Relaxed structures: I-42d AgGaTe2(101) on P21/m V2O5(001)

2 cells of AgGaTe2(101) on 4 of V2O5(001), with [010] along [100]; the film is strained by +4.2% and −1.1% in the plane and −1.1% along its normal. The learned potential PET-MAD placed the film on the substrate, for up to three pairs of terminations. DFT then relaxed up to 6 Å on each side of the interface, with the rest of the substrate held and the rest of the film rigid, and the same atoms of each slab alone.

The strained slab of I-42d AgGaTe2(101) alone (16 Ag, 16 Ga and 32 Te atoms), relaxed in r2SCAN+rVV10:
64
Lattice="0 6.2482 0 -14.1961 0 0 0 0 34.56" pbc="T T F"
Te -11.279 2.474 6.827
Te -4.182 5.598 6.829
Te -1.35 2.502 7.766
Te -8.449 5.627 7.766
Ga -6.112 0.458 8.068
Ga -13.208 3.582 8.067
Ga -10.461 0.846 8.684
Ga -3.362 3.969 8.684
Te -5.556 2.558 9.438
Te -12.654 5.681 9.437
Ag -0.738 0.98 10.004
Ag -7.837 4.104 10.004
Te -9.837 2.318 10.791
Te -2.739 5.442 10.791
Ag -4.883 0.808 11.487
Ag -11.981 3.932 11.487
Te -0.013 2.449 12.27
Te -7.112 5.573 12.27
Ga -9.206 0.855 12.887
Ga -2.107 3.979 12.887
Te -4.261 2.564 13.567
Te -11.359 5.689 13.567
Ga -13.507 0.859 14.251
Ga -6.409 3.983 14.251
Te -8.494 2.446 14.868
Te -1.396 5.57 14.868
Ag -3.615 0.82 15.628
Ag -10.713 3.944 15.628
Te -12.872 2.344 16.335
Te -5.774 5.468 16.335
Ag -7.939 0.812 17.041
Ag -0.841 3.936 17.041
Te -3.069 2.449 17.806
Te -10.167 5.573 17.806
Ga -12.261 0.855 18.423
Ga -5.163 3.979 18.423
Te -7.316 2.564 19.102
Te -0.218 5.689 19.102
Ga -2.366 0.859 19.786
Ga -9.464 3.983 19.786
Te -11.549 2.446 20.403
Te -4.451 5.57 20.403
Ag -6.67 0.82 21.163
Ag -13.768 3.944 21.163
Te -1.731 2.344 21.87
Te -8.829 5.468 21.87
Ag -10.995 0.812 22.576
Ag -3.896 3.936 22.576
Te -6.086 2.445 23.353
Te -13.184 5.569 23.353
Ga -1.051 0.879 23.959
Ga -8.149 4.003 23.959
Te -10.324 2.587 24.606
Te -3.226 5.712 24.606
Ga -5.343 0.934 25.412
Ga -12.442 4.058 25.412
Te -0.463 2.59 25.9
Te -7.561 5.714 25.9
Ag -10.257 0.479 26.324
Ag -3.159 3.603 26.324
Ag -13.172 0.728 27.01
Ag -6.074 3.852 27.01
Te -4.612 1.808 27.747
Te -11.71 4.932 27.747

The interface (16 Ag, 16 Ga, 120 O, 32 Te and 48 V atoms), relaxed in r2SCAN+rVV10:
232
Lattice="0 6.2482 0 -14.1961 0 0 0 0 57.6" pbc="T T F"
O -11.531 1.88 7.096
O -7.982 1.88 7.096
O -4.433 1.88 7.096
O -0.884 1.88 7.096
O -11.536 5.883 8.478
O -7.987 5.883 8.478
O -4.438 5.883 8.478
O -0.889 5.883 8.478
V -11.533 1.484 8.601
V -7.984 1.484 8.601
V -4.435 1.484 8.601
V -0.886 1.484 8.601
O -13.311 1.509 9.213
O -9.762 1.509 9.213
O -6.213 1.509 9.213
O -2.664 1.509 9.213
O -11.537 3.382 9.342
O -7.988 3.382 9.342
O -4.439 3.382 9.342
O -0.889 3.382 9.342
V -11.537 4.907 9.898
V -7.988 4.907 9.898
V -4.439 4.907 9.898
V -0.89 4.907 9.898
O -13.311 5.21 10.36
O -9.762 5.21 10.36
O -6.213 5.21 10.36
O -2.664 5.21 10.36
O -11.537 0.82 10.841
O -7.989 0.82 10.841
O -4.439 0.82 10.841
O -0.89 0.82 10.841
V -13.312 1.134 11.287
V -9.764 1.134 11.287
V -6.215 1.134 11.287
V -2.665 1.134 11.287
O -13.311 2.663 11.816
O -9.762 2.663 11.816
O -6.213 2.663 11.816
O -2.664 2.663 11.816
O -11.537 4.529 11.987
O -7.988 4.529 11.987
O -4.439 4.529 11.987
O -0.89 4.529 11.987
V -13.312 4.567 12.591
V -9.763 4.567 12.591
V -6.214 4.567 12.591
V -2.665 4.567 12.591
O -13.309 0.152 12.718
O -9.76 0.152 12.718
O -6.211 0.152 12.718
O -2.662 0.152 12.718
O -11.534 1.953 14.089
O -7.985 1.953 14.089
O -4.436 1.953 14.089
O -0.887 1.953 14.089
O -13.309 4.147 14.099
O -9.76 4.147 14.099
O -6.211 4.147 14.099
O -2.662 4.147 14.099
O -11.534 5.948 15.47
O -7.985 5.948 15.47
O -4.436 5.948 15.47
O -0.887 5.948 15.47
V -11.534 1.554 15.614
V -7.985 1.554 15.614
V -4.436 1.554 15.614
V -0.887 1.554 15.614
O -13.309 1.559 16.214
O -9.76 1.559 16.214
O -6.211 1.559 16.214
O -2.662 1.559 16.214
O -11.534 3.425 16.368
O -7.985 3.425 16.368
O -4.436 3.425 16.368
O -0.887 3.425 16.368
V -11.534 4.974 16.899
V -7.985 4.974 16.899
V -4.436 4.974 16.899
V -0.887 4.974 16.899
O -13.309 5.287 17.37
O -9.76 5.287 17.37
O -6.211 5.287 17.37
O -2.662 5.287 17.37
O -11.534 0.85 17.813
O -7.985 0.85 17.813
O -4.436 0.85 17.813
O -0.887 0.85 17.813
V -13.309 1.163 18.285
V -9.76 1.163 18.285
V -6.211 1.163 18.285
V -2.662 1.163 18.285
O -13.309 2.712 18.816
O -9.76 2.712 18.816
O -6.211 2.712 18.816
O -2.662 2.712 18.816
O -11.534 4.577 18.97
O -7.985 4.577 18.97
O -4.436 4.577 18.97
O -0.887 4.577 18.97
V -13.309 4.583 19.57
V -9.76 4.583 19.57
V -6.211 4.583 19.57
V -2.662 4.583 19.57
O -13.309 0.189 19.714
O -9.76 0.189 19.714
O -6.211 0.189 19.714
O -2.662 0.189 19.714
O -11.534 1.99 21.085
O -7.985 1.99 21.085
O -4.436 1.99 21.085
O -0.887 1.99 21.085
O -13.309 4.184 21.095
O -9.76 4.184 21.095
O -6.211 4.184 21.095
O -2.662 4.184 21.095
O -11.525 6.016 22.481
O -7.999 6.011 22.477
O -4.433 6.002 22.476
O -0.886 6.013 22.475
V -11.533 1.627 22.602
V -7.984 1.623 22.601
V -4.439 1.621 22.6
V -0.887 1.62 22.599
O -13.306 1.632 23.209
O -9.76 1.636 23.213
O -6.211 1.614 23.2
O -2.663 1.619 23.204
O -11.533 3.504 23.363
O -7.988 3.497 23.354
O -4.439 3.49 23.359
O -0.881 3.495 23.35
V -11.537 5.043 23.893
V -7.994 5.035 23.886
V -4.439 5.033 23.887
V -0.874 5.032 23.884
O -9.767 5.35 24.389
O -6.215 5.338 24.37
O -2.659 5.33 24.378
O -13.301 5.355 24.367
O -7.987 0.931 24.824
O -4.436 0.9 24.823
O -0.884 0.935 24.824
O -11.533 0.952 24.834
V -6.212 1.205 25.28
V -2.66 1.225 25.264
V -13.308 1.271 25.277
V -9.76 1.266 25.278
O -6.207 2.746 25.817
O -2.665 2.758 25.798
O -13.305 2.795 25.857
O -9.763 2.789 25.87
O -0.88 4.661 25.936
O -7.992 4.649 25.951
O -4.437 4.635 25.991
O -11.537 4.672 26.008
V -6.228 4.624 26.544
V -9.762 4.685 26.549
V -2.648 4.67 26.521
V -13.323 4.7 26.58
O -6.217 0.231 26.719
O -2.658 0.248 26.72
O -13.312 0.297 26.712
O -9.747 0.295 26.713
O -2.543 4.162 28.026
O -6.302 4.162 28.053
O -13.395 4.355 28.113
O -9.726 4.397 28.115
Ag -10.01 0.05 29.644
Te -11.498 2.22 29.586
Te -4.619 5.893 29.865
Ag -3.169 3.648 30.214
Ag -13.161 0.569 30.879
Ag -5.935 3.833 31.004
Te -1.51 1.874 31.373
Te -8.562 4.846 31.385
Ga -10.727 3.244 31.818
Ga -3.579 0.372 32.082
Te -12.79 4.827 32.672
Te -5.806 1.762 32.758
Ga -7.98 0.288 33.329
Ga -0.762 3.473 33.334
Te -9.993 1.866 33.965
Te -2.856 4.986 34.008
Ag -12.177 0.385 34.731
Ag -5.079 3.509 34.731
Te -0.139 1.984 35.438
Te -7.237 5.108 35.438
Ag -2.305 0.392 36.144
Ag -9.403 3.516 36.144
Te -4.533 1.879 36.909
Te -11.631 5.003 36.909
Ga -6.627 0.349 37.526
Ga -13.725 3.473 37.526
Te -8.78 1.764 38.205
Te -1.682 4.888 38.205
Ga -10.928 0.345 38.889
Ga -3.83 3.47 38.889
Te -13.013 1.883 39.506
Te -5.915 5.007 39.506
Ag -1.036 0.385 40.266
Ag -8.134 3.509 40.266
Te -3.195 1.984 40.973
Te -10.293 5.108 40.973
Ag -5.36 0.392 41.679
Ag -12.458 3.516 41.679
Te -7.588 1.879 42.444
Te -0.49 5.003 42.444
Ga -9.682 0.349 43.061
Ga -2.584 3.473 43.061
Te -11.835 1.764 43.741
Te -4.737 4.888 43.741
Ga -13.983 0.345 44.424
Ga -6.885 3.47 44.424
Te -1.872 1.883 45.041
Te -8.97 5.007 45.041
Ag -4.101 0.411 45.804
Ag -11.2 3.535 45.804
Te -6.245 2.012 46.52
Te -13.343 5.136 46.52
Ag -8.245 0.238 47.305
Ag -1.147 3.362 47.305
Te -10.537 1.77 47.86
Te -3.439 4.894 47.86
Ga -12.723 0.361 48.638
Ga -5.625 3.485 48.638
Ga -2.868 0.734 49.267
Ga -9.966 3.858 49.267
Te -0.535 1.843 49.564
Te -7.633 4.967 49.564
Te -4.829 1.826 50.493
Te -11.927 4.95 50.493

The strained slab of I-42d AgGaTe2(101) alone (16 Ag, 16 Ga and 32 Te atoms), relaxed in r2SCAN+rVV10:
64
Lattice="0 6.2482 0 -14.1961 0 0 0 0 34.56" pbc="T T F"
Te -11.493 2.526 6.838
Te -4.396 5.651 6.838
Ag -10.033 0.46 7.505
Ag -2.937 3.584 7.506
Ag -12.94 0.713 8.242
Ag -5.841 3.836 8.242
Te -1.44 1.753 8.657
Te -8.538 4.877 8.658
Ga -3.636 0.269 9.16
Ga -10.734 3.393 9.16
Te -5.745 1.741 9.96
Te -12.843 4.865 9.959
Ga -7.928 0.332 10.597
Ga -0.829 3.456 10.597
Te -9.988 1.885 11.213
Te -2.889 5.009 11.213
Ag -12.181 0.393 11.982
Ag -5.083 3.517 11.982
Te -0.143 1.993 12.689
Te -7.241 5.117 12.689
Ag -2.309 0.401 13.395
Ag -9.407 3.525 13.395
Te -4.537 1.888 14.16
Te -11.635 5.012 14.16
Ga -6.63 0.357 14.777
Ga -13.729 3.482 14.777
Te -8.784 1.772 15.456
Te -1.686 4.897 15.456
Ga -10.932 0.354 16.14
Ga -3.834 3.478 16.14
Te -13.017 1.891 16.757
Te -5.919 5.016 16.757
Ag -1.04 0.393 17.517
Ag -8.138 3.517 17.517
Te -3.199 1.993 18.224
Te -10.297 5.117 18.224
Ag -5.364 0.401 18.93
Ag -12.462 3.525 18.93
Te -7.592 1.888 19.695
Te -0.494 5.012 19.695
Ga -9.686 0.357 20.312
Ga -2.588 3.482 20.312
Te -11.839 1.772 20.991
Te -4.741 4.897 20.991
Ga -13.987 0.354 21.675
Ga -6.889 3.478 21.675
Te -1.876 1.891 22.292
Te -8.974 5.016 22.292
Ag -4.106 0.42 23.055
Ag -11.204 3.544 23.055
Te -6.249 2.021 23.771
Te -13.347 5.145 23.771
Ag -8.249 0.247 24.556
Ag -1.151 3.371 24.556
Te -10.541 1.779 25.111
Te -3.443 4.903 25.111
Ga -12.727 0.37 25.889
Ga -5.629 3.494 25.889
Ga -2.872 0.743 26.518
Ga -9.97 3.867 26.518
Te -0.539 1.852 26.815
Te -7.637 4.976 26.815
Te -4.833 1.835 27.743
Te -11.931 4.959 27.743
